Relaxed structures: Pm-3n Cr3Si(100) on P63/mmc Sm(0001)

3 cells of Cr3Si(100) on 5 of Sm(0001), with [011] along [1-100]; the film is strained by −0.4% and −4.2% in the plane and +1.2% along its normal. The learned potential PET-MAD placed the film on the substrate, for up to three pairs of terminations. DFT then relaxed up to 6 Å on each side of the interface, with the rest of the substrate held and the rest of the film rigid, and the same atoms of each slab alone.

The interface (54 Cr, 18 Si and 20 Sm atoms), relaxed in r2SCAN+rVV10:
92
Lattice="0 6.2897 0 -9.0784 -3.1448 0 0 0 38.4" pbc="T T F"
Sm -9.077 -1.056 7.591
Sm -5.445 -1.056 7.591
Sm -7.261 2.089 7.591
Sm -3.63 2.089 7.591
Sm -1.814 5.234 7.591
Sm -7.257 0.001 10.375
Sm -3.626 0.001 10.375
Sm -9.073 3.146 10.375
Sm -5.442 3.146 10.375
Sm -1.81 3.146 10.375
Sm -5.426 1.011 13.223
Sm -1.749 1.063 13.207
Sm -3.589 4.118 13.182
Sm -7.308 -2.048 13.271
Sm -0.005 4.248 13.355
Sm -3.464 -0.181 15.925
Sm -5.552 3.237 15.956
Sm -6.851 0.073 16.44
Sm -2.218 2.988 16.452
Sm -9.065 -3.134 16.575
Si -4.514 1.538 18.42
Si -7.524 -1.631 18.667
Cr -3.769 -0.8 18.721
Cr -5.251 3.877 18.724
Si -1.498 4.71 18.666
Cr -8.326 0.752 18.789
Cr -2.236 0.756 18.755
Cr -6.796 2.318 18.75
Cr -0.707 2.326 18.795
Cr -6.018 -0.007 19.677
Cr -9.053 3.114 19.73
Cr -3.008 3.085 19.677
Cr -8.294 -0.824 20.929
Cr -3.77 0.754 20.875
Si -7.529 1.538 20.95
Cr -5.253 2.325 20.876
Cr -6.779 3.893 20.925
Cr -0.729 3.899 20.928
Si -4.512 4.684 20.902
Cr -2.247 5.473 20.924
Si -1.496 1.539 20.954
Cr -6.018 -0.042 21.972
Cr -9.051 3.109 21.997
Cr -3.006 3.118 21.975
Si -4.512 1.537 23.146
Si -7.536 -1.605 23.167
Cr -3.767 -0.818 23.17
Cr -2.24 0.748 23.181
Cr -8.288 0.75 23.183
Cr -6.784 2.327 23.18
Cr -0.737 2.326 23.183
Cr -5.258 3.893 23.17
Si -1.489 4.68 23.166
Cr -6.026 -0.035 24.305
Cr -9.052 3.11 24.305
Cr -3 3.11 24.305
Cr -8.286 -0.818 25.434
Cr -3.765 0.75 25.434
Si -7.538 1.538 25.434
Si -1.486 1.538 25.434
Cr -5.259 2.326 25.434
Cr -6.791 3.895 25.434
Cr -0.739 3.895 25.434
Si -4.512 4.683 25.434
Cr -2.233 5.471 25.434
Cr -6.025 -0.035 26.522
Cr -9.051 3.11 26.522
Cr -2.999 3.11 26.522
Si -7.538 -1.605 27.654
Cr -3.769 -0.822 27.694
Cr -8.283 0.756 27.692
Cr -2.23 0.756 27.692
Si -4.512 1.54 27.654
Cr -6.795 2.323 27.694
Cr -0.743 2.322 27.694
Cr -5.256 3.901 27.692
Si -1.486 4.685 27.654
Cr -6.024 -0.034 28.849
Cr -9.05 3.111 28.849
Cr -2.998 3.111 28.849
Cr -6.843 -2.345 29.911
Cr -8.229 -0.868 29.914
Cr -3.816 0.799 29.911
Cr -5.203 2.277 29.914
Cr -0.79 3.944 29.911
Cr -2.177 5.422 29.914
Si -7.537 1.539 29.998
Si -1.485 1.539 29.998
Si -4.511 4.684 29.998
Cr -6.027 -0.038 30.894
Cr -9.053 3.107 30.894
Cr -3.001 3.107 30.894

The strained slab of Pm-3n Cr3Si(100) alone (54 Cr and 18 Si atoms), relaxed in r2SCAN+rVV10:
72
Lattice="0 6.2897 0 -9.0784 -3.1448 0 0 0 25.6" pbc="T T F"
Si -7.537 -1.623 6.578
Si -4.511 1.521 6.578
Si -1.485 4.666 6.578
Cr -3.762 -0.834 6.866
Cr -8.285 0.732 6.865
Cr -2.233 0.732 6.865
Cr -6.789 2.311 6.866
Cr -0.736 2.311 6.866
Cr -5.259 3.877 6.865
Cr -6.024 -0.051 7.698
Cr -9.05 3.094 7.698
Cr -2.998 3.094 7.698
Cr -8.28 -0.846 8.954
Cr -3.767 0.744 8.954
Si -7.537 1.521 9.012
Si -1.484 1.522 9.012
Cr -5.254 2.299 8.954
Cr -6.793 3.889 8.954
Cr -0.741 3.889 8.954
Si -4.511 4.666 9.012
Cr -2.228 5.444 8.954
Cr -6.024 -0.051 10.037
Cr -9.05 3.094 10.037
Cr -2.998 3.094 10.037
Si -7.537 -1.623 11.208
Cr -3.759 -0.834 11.239
Cr -8.289 0.732 11.239
Cr -2.236 0.732 11.239
Si -4.511 1.521 11.208
Cr -6.785 2.311 11.239
Cr -0.733 2.311 11.239
Cr -5.262 3.877 11.239
Si -1.485 4.666 11.208
Cr -6.024 -0.051 12.36
Cr -9.05 3.094 12.36
Cr -2.998 3.093 12.36
Cr -8.284 -0.835 13.489
Cr -3.763 0.734 13.489
Si -7.536 1.522 13.489
Si -1.484 1.522 13.489
Cr -5.257 2.31 13.489
Cr -6.789 3.879 13.489
Cr -0.737 3.879 13.489
Si -4.51 4.667 13.489
Cr -2.231 5.455 13.489
Cr -6.023 -0.051 14.576
Cr -9.049 3.093 14.576
Cr -2.997 3.093 14.576
Si -7.537 -1.621 15.708
Cr -3.767 -0.838 15.748
Cr -8.281 0.74 15.747
Cr -2.228 0.74 15.747
Si -4.511 1.524 15.708
Cr -6.793 2.306 15.748
Cr -0.741 2.306 15.748
Cr -5.254 3.885 15.747
Si -1.484 4.669 15.708
Cr -6.022 -0.05 16.903
Cr -9.049 3.095 16.903
Cr -2.996 3.095 16.903
Cr -6.841 -2.362 17.965
Cr -8.227 -0.884 17.969
Cr -3.814 0.783 17.965
Cr -5.201 2.261 17.969
Cr -0.788 3.928 17.965
Cr -2.175 5.406 17.969
Si -7.535 1.523 18.052
Si -1.483 1.523 18.052
Si -4.509 4.668 18.052
Cr -6.025 -0.054 18.949
Cr -9.051 3.091 18.949
Cr -2.999 3.091 18.949

The interface (54 Cr, 18 Si and 20 Sm atoms), relaxed in r2SCAN+rVV10:
92
Lattice="0 6.2897 0 -9.0784 -3.1448 0 0 0 35.84" pbc="T T F"
Sm -9.077 -1.056 6.51
Sm -5.445 -1.056 6.51
Sm -7.261 2.089 6.51
Sm -3.63 2.089 6.51
Sm -1.814 5.234 6.51
Sm -7.257 0.001 9.295
Sm -3.626 0.001 9.295
Sm -9.073 3.146 9.295
Sm -5.442 3.146 9.295
Sm -1.81 3.146 9.295
Sm -7.231 -2.052 12.114
Sm -5.502 1.112 12.116
Sm -3.643 4.177 12.12
Sm -1.796 1.173 12.274
Sm -0.026 4.267 12.322
Sm -3.767 -0.058 14.861
Sm -7.095 -0.169 15.142
Sm -9.052 -2.856 15.216
Sm -5.46 2.702 15.247
Sm -1.917 3.521 15.394
Cr -5.315 -1.76 16.997
Cr -2.355 1.243 16.959
Cr -8.378 1.278 17.076
Si -3.852 2.858 17.845
Cr -4.638 0.487 17.922
Cr -0.133 2.097 17.936
Cr -7.612 -2.635 17.978
Cr -3.103 -1.063 18.038
Si -6.904 -0.308 18.032
Si -0.833 -0.286 17.954
Cr -6.173 2.055 18.064
Cr -1.591 3.676 18.19
Cr -2.365 1.296 19.134
Cr -8.415 1.297 19.171
Cr -5.352 4.426 19.15
Cr -4.605 2.085 20.241
Cr -7.639 -1.068 20.286
Si -3.869 -0.273 20.264
Cr -6.133 0.511 20.283
Cr -0.089 0.502 20.262
Si -0.827 2.844 20.309
Si -6.894 2.876 20.28
Cr -3.118 3.649 20.279
Cr -1.593 5.231 20.302
Cr -5.375 -1.85 21.428
Cr -8.399 1.297 21.442
Cr -2.356 1.29 21.426
Cr -7.636 -2.635 22.551
Cr -3.115 -1.066 22.551
Si -6.888 -0.278 22.551
Si -0.836 -0.278 22.551
Cr -4.609 0.51 22.551
Cr -6.141 2.079 22.551
Cr -0.089 2.079 22.551
Si -3.862 2.866 22.551
Cr -1.583 3.655 22.551
Cr -5.377 -1.851 23.681
Cr -8.403 1.294 23.681
Cr -2.351 1.294 23.681
Cr -7.642 -1.073 24.795
Si -3.862 -0.277 24.8
Cr -6.135 0.518 24.796
Cr -0.083 0.518 24.796
Cr -4.616 2.072 24.795
Si -6.888 2.868 24.8
Si -0.836 2.868 24.8
Cr -3.109 3.663 24.796
Cr -1.59 5.216 24.795
Cr -5.375 -1.851 25.949
Cr -8.401 1.294 25.949
Cr -2.349 1.294 25.949
Si -6.888 -0.278 27
Si -0.835 -0.278 27
Si -3.861 2.867 27
Cr -3.13 -1.045 27.051
Cr -4.593 0.49 27.052
Cr -6.157 2.1 27.051
Cr -0.104 2.1 27.051
Cr -7.619 3.635 27.052
Cr -1.567 3.635 27.052
Cr -5.377 -1.85 28.337
Cr -8.403 1.295 28.337
Cr -2.35 1.295 28.337
Cr -7.658 -1.107 29.127
Cr -6.122 0.55 29.126
Cr -0.07 0.55 29.126
Cr -4.632 2.038 29.127
Cr -3.096 3.695 29.126
Cr -1.606 5.183 29.127
Si -3.864 -0.278 29.382
Si -6.89 2.867 29.382
Si -0.838 2.867 29.382

The strained slab of Pm-3n Cr3Si(100) alone (54 Cr and 18 Si atoms), relaxed in r2SCAN+rVV10:
72
Lattice="0 6.2897 0 -9.0784 -3.1448 0 0 0 25.6" pbc="T T F"
Cr -5.412 -1.862 6.617
Cr -8.391 1.327 6.625
Cr -2.33 1.333 6.615
Si -6.889 -0.258 7.5
Si -0.841 -0.257 7.496
Si -3.864 2.886 7.49
Cr -7.62 -2.621 7.657
Cr -3.136 -1.047 7.658
Cr -4.593 0.528 7.657
Cr -6.165 2.1 7.659
Cr -0.11 2.103 7.657
Cr -1.564 3.676 7.66
Cr -5.378 -1.832 8.712
Cr -8.404 1.315 8.721
Cr -2.353 1.314 8.71
Cr -7.637 -1.034 9.846
Cr -6.145 0.519 9.845
Cr -0.094 0.518 9.845
Cr -4.609 2.11 9.843
Cr -3.122 3.663 9.843
Cr -1.584 5.253 9.844
Si -3.864 -0.258 9.891
Si -6.889 2.888 9.896
Si -0.841 2.884 9.894
Cr -5.376 -1.829 11.028
Cr -8.405 1.314 11.03
Cr -2.353 1.313 11.029
Cr -7.638 -2.615 12.136
Cr -3.118 -1.046 12.136
Si -6.891 -0.258 12.136
Si -0.839 -0.258 12.136
Cr -4.612 0.53 12.136
Cr -6.144 2.099 12.136
Cr -0.092 2.098 12.136
Si -3.865 2.886 12.136
Cr -1.586 3.675 12.136
Cr -5.379 -1.831 13.266
Cr -8.405 1.314 13.266
Cr -2.353 1.314 13.266
Cr -7.645 -1.053 14.38
Si -3.865 -0.257 14.385
Cr -6.138 0.538 14.381
Cr -0.086 0.538 14.381
Cr -4.618 2.091 14.38
Si -6.891 2.888 14.385
Si -0.839 2.888 14.385
Cr -3.112 3.683 14.381
Cr -1.592 5.236 14.38
Cr -5.378 -1.831 15.534
Cr -8.404 1.314 15.534
Cr -2.352 1.314 15.534
Cr -7.622 -2.635 16.637
Cr -3.133 -1.025 16.636
Si -6.89 -0.258 16.585
Si -0.838 -0.258 16.585
Cr -4.596 0.51 16.637
Cr -6.159 2.12 16.636
Cr -0.107 2.12 16.636
Si -3.864 2.887 16.585
Cr -1.57 3.655 16.637
Cr -5.379 -1.83 17.922
Cr -8.405 1.315 17.922
Cr -2.353 1.315 17.922
Cr -7.661 -1.087 18.712
Cr -6.125 0.57 18.711
Cr -0.072 0.57 18.711
Cr -4.635 2.058 18.712
Cr -3.098 3.715 18.711
Cr -1.609 5.203 18.712
Si -3.866 -0.258 18.968
Si -6.893 2.887 18.968
Si -0.84 2.887 18.968
